Relaxed crystal structures

Li3GdI6 (C2/m), relaxed in r2SCAN:
{"group": "C2/m", "cell": {"a": 7.537, "b": 13.096, "c": 7.522, "beta": 110.27}, "sites": [["Gd", "2a", 0, 0, 0], ["Li", "4h", 0, 0.1482, 0.5], ["Li", "2d", 0, 0.5, 0.5], ["I", "4i", 0.2492, 0, 0.7546], ["I", "8j", 0.2454, 0.1618, 0.266]]}

Rb2LiScH6 (Fm-3m), relaxed in r2SCAN:
{"group": "Fm-3m", "cell": {"a": 8.472}, "sites": [["Sc", "4a", 0, 0, 0], ["Li", "4b", 0.5, 0.5, 0.5], ["Rb", "8c", 0.25, 0.25, 0.25], ["H", "24e", 0.2379, 0, 0]]}

Cs4Na2Gd2H3F9 (Pm-3m), relaxed in r2SCAN:
{"group": "Pm-3m", "cell": {"a": 9.133}, "sites": [["Gd", "1a", 0, 0, 0], ["Gd", "3c", 0, 0.5, 0.5], ["Na", "1b", 0.5, 0.5, 0.5], ["Na", "3d", 0.5, 0, 0], ["Cs", "8g", 0.2529, 0.2529, 0.2529], ["H", "6e", 0.2413, 0, 0], ["F", "6f", 0.2437, 0.5, 0.5], ["F", "12h", 0.257, 0.5, 0]]}

Cs2NaGdHF5 (Amm2), relaxed in r2SCAN:
{"group": "Amm2", "cell": {"a": 9.118, "b": 12.897, "c": 12.893}, "sites": [["Gd", "2a", 0, 0, 0.0047], ["Gd", "2a", 0, 0, 0.5], ["Gd", "4e", 0.5, 0.2499, 0.2499], ["Na", "2b", 0.5, 0, 0.5004], ["Na", "2b", 0.5, 0, -0.0004], ["Na", "4d", 0, 0.2498, 0.2499], ["Cs", "4c", 0.252, 0, 0.2528], ["Cs", "4c", 0.2512, 0, 0.7486], ["Cs", "8f", 0.2516, 0.2521, 0.0003], ["H", "4c", 0.2418, 0, -0.0022], ["H", "4d", 0, 0.12, 0.8803], ["F", "4d", 0, 0.1223, 0.1224], ["F", "4c", 0.2438, 0, 0.4995], ["F", "4d", 0, 0.1225, 0.6209], ["F", "4d", 0, 0.1209, 0.3774], ["F", "8f", 0.2565, 0.2488, 0.2494], ["F", "4e", 0.5, 0.3712, 0.3717], ["F", "4e", 0.5, 0.1279, 0.1284], ["F", "4e", 0.5, 0.3716, 0.1279], ["F", "4e", 0.5, 0.1278, 0.3717]]}

Gd3Si6N11 (P4bm), relaxed in r2SCAN:
{"group": "P4bm", "cell": {"a": 9.958, "c": 4.852}, "sites": [["Gd", "2a", 0, 0, 0], ["Gd", "4c", 0.6822, 0.1822, 0.0134], ["Si", "8d", 0.2087, 0.0794, 0.5527], ["Si", "4c", 0.1185, 0.6185, 0.0644], ["N", "8d", 0.2256, 0.078, 0.1988], ["N", "8d", 0.0796, 0.1806, 0.6714], ["N", "4c", 0.1524, 0.6524, 0.7165], ["N", "2b", 0.5, 0, 0.0952]]}

CaGd2Al4SiO12 (I41/acd), relaxed in r2SCAN:
{"group": "I4_1/acd", "origin": 2, "cell": {"a": 12.099, "c": 11.917}, "sites": [["Gd", "16e", 0.1219, 0, 0.25], ["Ca", "8b", 0, 0.25, 0.125], ["Al", "16c", 0, 0, 0], ["Al", "16e", 0.3736, 0, 0.25], ["Si", "8a", 0, 0.25, 0.375], ["O", "32g", -0.0322, 0.0476, 0.1471], ["O", "32g", 0.1478, -0.0285, 0.0475], ["O", "32g", 0.0472, 0.1531, -0.0408]]}

Cs2NaGdHF5 (I4mm), relaxed in r2SCAN:
{"group": "I4mm", "cell": {"a": 6.439, "c": 9.139}, "sites": [["Gd", "2a", 0, 0, 0.996], ["Na", "2a", 0, 0, 0.4997], ["Cs", "4b", 0, 0.5, 0.2468], ["H", "2a", 0, 0, 0.2389], ["F", "2a", 0, 0, 0.753], ["F", "8c", 0.2432, 0.2432, -0.0011]]}

Cs2NaGdHF5 (P3m1), relaxed in r2SCAN:
{"group": "P3m1", "cell": {"a": 6.447, "c": 15.797}, "sites": [["Gd", "1a", 0, 0, 0.997], ["Gd", "1c", "2/3", "1/3", 0.3351], ["Gd", "1b", "1/3", "2/3", 0.6669], ["Na", "1a", 0, 0, 0.5007], ["Na", "1c", "2/3", "1/3", 0.8329], ["Na", "1b", "1/3", "2/3", 0.17], ["Cs", "1a", 0, 0, 0.2526], ["Cs", "1a", 0, 0, 0.7483], ["Cs", "1c", "2/3", "1/3", 0.5837], ["Cs", "1c", "2/3", "1/3", 0.0848], ["Cs", "1b", "1/3", "2/3", 0.9145], ["Cs", "1b", "1/3", "2/3", 0.4177], ["H", "3d", 0.16, 0.84, 0.0808], ["F", "3d", 0.837, 0.163, 0.9185], ["F", "3d", 0.8286, 0.1714, 0.4168], ["F", "3d", 0.5036, 0.4964, 0.2549], ["F", "3d", 0.4959, 0.5041, 0.748], ["F", "3d", 0.1706, 0.8294, 0.5864]]}
